Relaxed structures: Fd-3m Si(110) on R-3m AgInO2(01-12)

3 cells of Si(110) on 3 of AgInO2(01-12), with [1-1-2] along [01-1-1]; the film is strained by +4.5% and −1.1% in the plane and −0.6% along its normal. The learned potential PET-MAD placed the film on the substrate, for up to three pairs of terminations. DFT then relaxed up to 6 Å on each side of the interface, with the rest of the substrate held and the rest of the film rigid, and the same atoms of each slab alone.

The interface (Ag27H6In27O54Si72), relaxed in r2SCAN+rVV10:
186
Lattice="0 6.5816 0 -9.8264 0 0 0 0 60.48" pbc="T T F"
O -6.552 2.051 6.789
O -3.276 2.051 6.789
O -0.001 2.051 6.789
In -8.189 3.17 7.428
In -4.914 3.17 7.428
In -1.638 3.17 7.428
Ag -6.55 0.081 7.481
Ag -3.275 0.081 7.481
Ag 0.001 0.081 7.481
O -6.551 4.594 7.89
O -3.276 4.594 7.89
O 0 4.594 7.89
O -8.188 2.88 9.559
O -4.913 2.88 9.559
O -1.638 2.88 9.559
Ag -8.186 0.893 10.147
Ag -4.911 0.893 10.147
Ag -1.635 0.893 10.147
In -6.551 4.196 10.062
In -3.275 4.196 10.062
In 0 4.196 10.062
O -8.188 5.473 10.678
O -4.913 5.473 10.678
O -1.637 5.473 10.678
O -6.551 3.678 12.191
O -3.276 3.678 12.191
O 0 3.678 12.191
Ag -6.551 1.691 12.787
Ag -3.276 1.691 12.787
Ag 0 1.691 12.787
In -8.189 4.982 12.787
In -4.913 4.982 12.787
In -1.638 4.982 12.787
O -6.551 6.286 13.383
O -3.276 6.286 13.383
O 0 6.286 13.383
O -8.189 4.493 14.908
O -4.913 4.493 14.908
O -1.638 4.493 14.908
Ag -8.189 2.506 15.504
Ag -4.913 2.506 15.504
Ag -1.638 2.506 15.504
In -6.551 5.797 15.504
In -3.276 5.797 15.504
In 0 5.797 15.504
O -8.189 0.519 16.1
O -4.913 0.519 16.1
O -1.638 0.519 16.1
O -6.551 5.309 17.625
O -3.276 5.309 17.625
O 0 5.309 17.625
In -8.189 0.031 18.221
In -4.913 0.031 18.221
In -1.638 0.031 18.221
Ag -6.551 3.321 18.221
Ag -3.276 3.321 18.221
Ag 0 3.321 18.221
O -6.551 1.334 18.817
O -3.276 1.334 18.817
O 0 1.334 18.817
O -8.189 6.123 20.342
O -4.913 6.123 20.342
O -1.638 6.123 20.342
In -6.551 0.846 20.938
In -3.276 0.846 20.938
In 0 0.846 20.938
Ag -8.189 4.136 20.938
Ag -4.913 4.136 20.938
Ag -1.638 4.136 20.938
O -8.189 2.15 21.534
O -4.913 2.15 21.534
O -1.638 2.15 21.534
O -6.551 0.357 23.059
O -3.276 0.357 23.059
O 0 0.357 23.059
In -8.189 1.661 23.655
In -4.913 1.661 23.655
In -1.638 1.661 23.655
Ag -6.551 4.952 23.655
Ag -3.276 4.952 23.655
Ag 0 4.952 23.655
O -6.551 2.964 24.251
O -3.276 2.964 24.251
O 0 2.964 24.251
O -1.62 1.138 25.745
O -4.928 1.137 25.772
O -8.217 1.191 25.761
In -6.574 2.485 26.337
In -3.246 2.456 26.344
Ag -8.222 5.788 26.348
In -0.043 2.501 26.374
Ag -4.872 5.715 26.434
Ag -1.669 5.736 26.462
O -8.214 3.831 27.011
O -4.909 3.695 27.064
O -1.672 3.749 27.149
O -3.167 1.705 28.336
O -9.785 1.93 28.422
O -6.729 1.9 28.394
In -4.905 2.603 28.985
Ag -8.656 0.086 29.091
In -8.252 3.216 29.089
In -1.642 2.958 29.289
Ag -3.487 6.258 29.38
O -1.369 5.037 29.955
O -4.276 4.236 30.149
Ag -6.177 0.169 30.334
Si -0.97 5.852 31.327
Si -4.209 1.353 31.543
Si -1.854 1.457 31.46
Si -8.432 6.003 31.467
Si -4.692 3.645 31.637
Si -7.927 3.776 31.587
O -6.313 3.602 31.706
Si -7.591 0.422 33.42
Si -1.115 2.546 33.433
Si -1.759 4.83 33.375
Si -5.166 0.399 33.452
Si -8.577 2.555 33.467
Si -4.13 4.859 33.517
Si -4.306 1.5 35.347
Si -7.579 3.699 35.301
Si -5.134 3.697 35.318
Si -8.415 5.899 35.333
Si -0.982 5.892 35.327
Si -1.907 1.482 35.355
Si -7.566 0.403 37.236
Si -5.148 0.406 37.236
Si -8.424 2.6 37.236
Si -1.015 2.597 37.236
Si -4.291 4.791 37.236
Si -1.873 4.794 37.236
Si -4.291 1.5 39.145
Si -1.873 1.503 39.145
Si -7.566 3.694 39.145
Si -5.148 3.697 39.145
Si -8.424 5.891 39.145
Si -1.015 5.888 39.145
Si -7.566 0.403 41.054
Si -5.148 0.406 41.055
Si -8.424 2.6 41.055
Si -1.015 2.597 41.054
Si -4.291 4.791 41.054
Si -1.873 4.794 41.055
Si -4.291 1.5 42.964
Si -1.873 1.503 42.964
Si -7.566 3.694 42.964
Si -5.148 3.697 42.964
Si -8.424 5.891 42.964
Si -1.015 5.888 42.964
Si -7.566 0.403 44.873
Si -5.148 0.406 44.873
Si -8.424 2.6 44.873
Si -1.015 2.597 44.873
Si -4.291 4.791 44.873
Si -1.873 4.794 44.873
Si -4.291 1.5 46.782
Si -1.873 1.503 46.782
Si -7.566 3.694 46.782
Si -5.148 3.697 46.782
Si -8.424 5.891 46.782
Si -1.015 5.888 46.782
Si -7.565 0.407 48.685
Si -5.15 0.408 48.685
Si -8.425 2.602 48.685
Si -1.014 2.601 48.685
Si -4.29 4.795 48.685
Si -1.874 4.796 48.685
Si -4.287 1.508 50.585
Si -1.875 1.503 50.586
Si -7.562 3.701 50.585
Si -5.15 3.697 50.586
Si -8.426 5.891 50.586
Si -1.011 5.895 50.585
Si -7.545 0.417 52.463
Si -5.165 0.4 52.462
Si -8.441 2.593 52.462
Si -0.994 2.611 52.463
Si -4.269 4.805 52.463
Si -1.89 4.787 52.462
H -4.721 1.117 53.697
H -1.442 1.896 53.696
H -7.997 3.311 53.697
H -4.718 4.09 53.696
H -1.446 5.505 53.697
H -7.993 6.283 53.696

The strained slab of Fd-3m Si(110) alone (H6Si72), relaxed in r2SCAN+rVV10:
78
Lattice="0 6.5816 0 -9.8264 0 0 0 0 35.84" pbc="T T F"
Si -1.907 1.648 6.76
Si -5.183 3.841 6.76
Si -8.458 6.035 6.76
Si -4.175 1.852 7.424
Si -7.451 4.046 7.424
Si -0.9 6.24 7.424
Si -7.606 0.377 8.77
Si -5.221 0.358 8.823
Si -8.497 2.552 8.823
Si -1.055 2.571 8.77
Si -1.946 4.746 8.823
Si -4.33 4.765 8.77
Si -4.31 1.51 10.711
Si -1.892 1.513 10.705
Si -7.586 3.703 10.711
Si -5.168 3.706 10.705
Si -8.443 5.901 10.705
Si -1.035 5.898 10.711
Si -7.593 0.406 12.622
Si -5.175 0.409 12.622
Si -8.451 2.603 12.622
Si -1.042 2.6 12.622
Si -4.317 4.794 12.622
Si -1.9 4.797 12.622
Si -4.317 1.503 14.531
Si -1.9 1.506 14.532
Si -7.593 3.697 14.531
Si -5.175 3.7 14.532
Si -8.451 5.894 14.532
Si -1.042 5.891 14.531
Si -7.593 0.406 16.441
Si -5.175 0.409 16.441
Si -8.451 2.603 16.441
Si -1.042 2.6 16.441
Si -4.317 4.794 16.441
Si -1.9 4.797 16.441
Si -4.317 1.503 18.35
Si -7.593 3.697 18.35
Si -1.042 5.891 18.35
Si -1.9 1.506 18.35
Si -5.175 3.7 18.35
Si -8.451 5.894 18.35
Si -7.593 0.406 20.259
Si -5.175 0.409 20.259
Si -8.451 2.603 20.259
Si -1.042 2.6 20.259
Si -4.317 4.794 20.259
Si -1.9 4.797 20.259
Si -4.317 1.503 22.168
Si -1.9 1.506 22.169
Si -7.593 3.697 22.168
Si -5.175 3.7 22.169
Si -8.451 5.894 22.169
Si -1.042 5.891 22.168
Si -7.592 0.41 24.071
Si -5.177 0.411 24.071
Si -8.452 2.605 24.071
Si -1.041 2.604 24.071
Si -4.317 4.798 24.071
Si -1.901 4.799 24.071
Si -4.314 1.511 25.971
Si -1.902 1.506 25.973
Si -7.589 3.705 25.971
Si -5.177 3.7 25.973
Si -8.452 5.894 25.973
Si -1.038 5.899 25.971
Si -7.572 0.42 27.849
Si -5.192 0.403 27.848
Si -8.467 2.597 27.848
Si -1.021 2.614 27.849
Si -4.296 4.808 27.849
Si -1.916 4.79 27.848
H -4.748 1.121 29.083
H -1.469 1.899 29.082
H -8.024 3.314 29.083
H -4.744 4.093 29.082
H -1.473 5.508 29.083
H -8.02 6.286 29.082
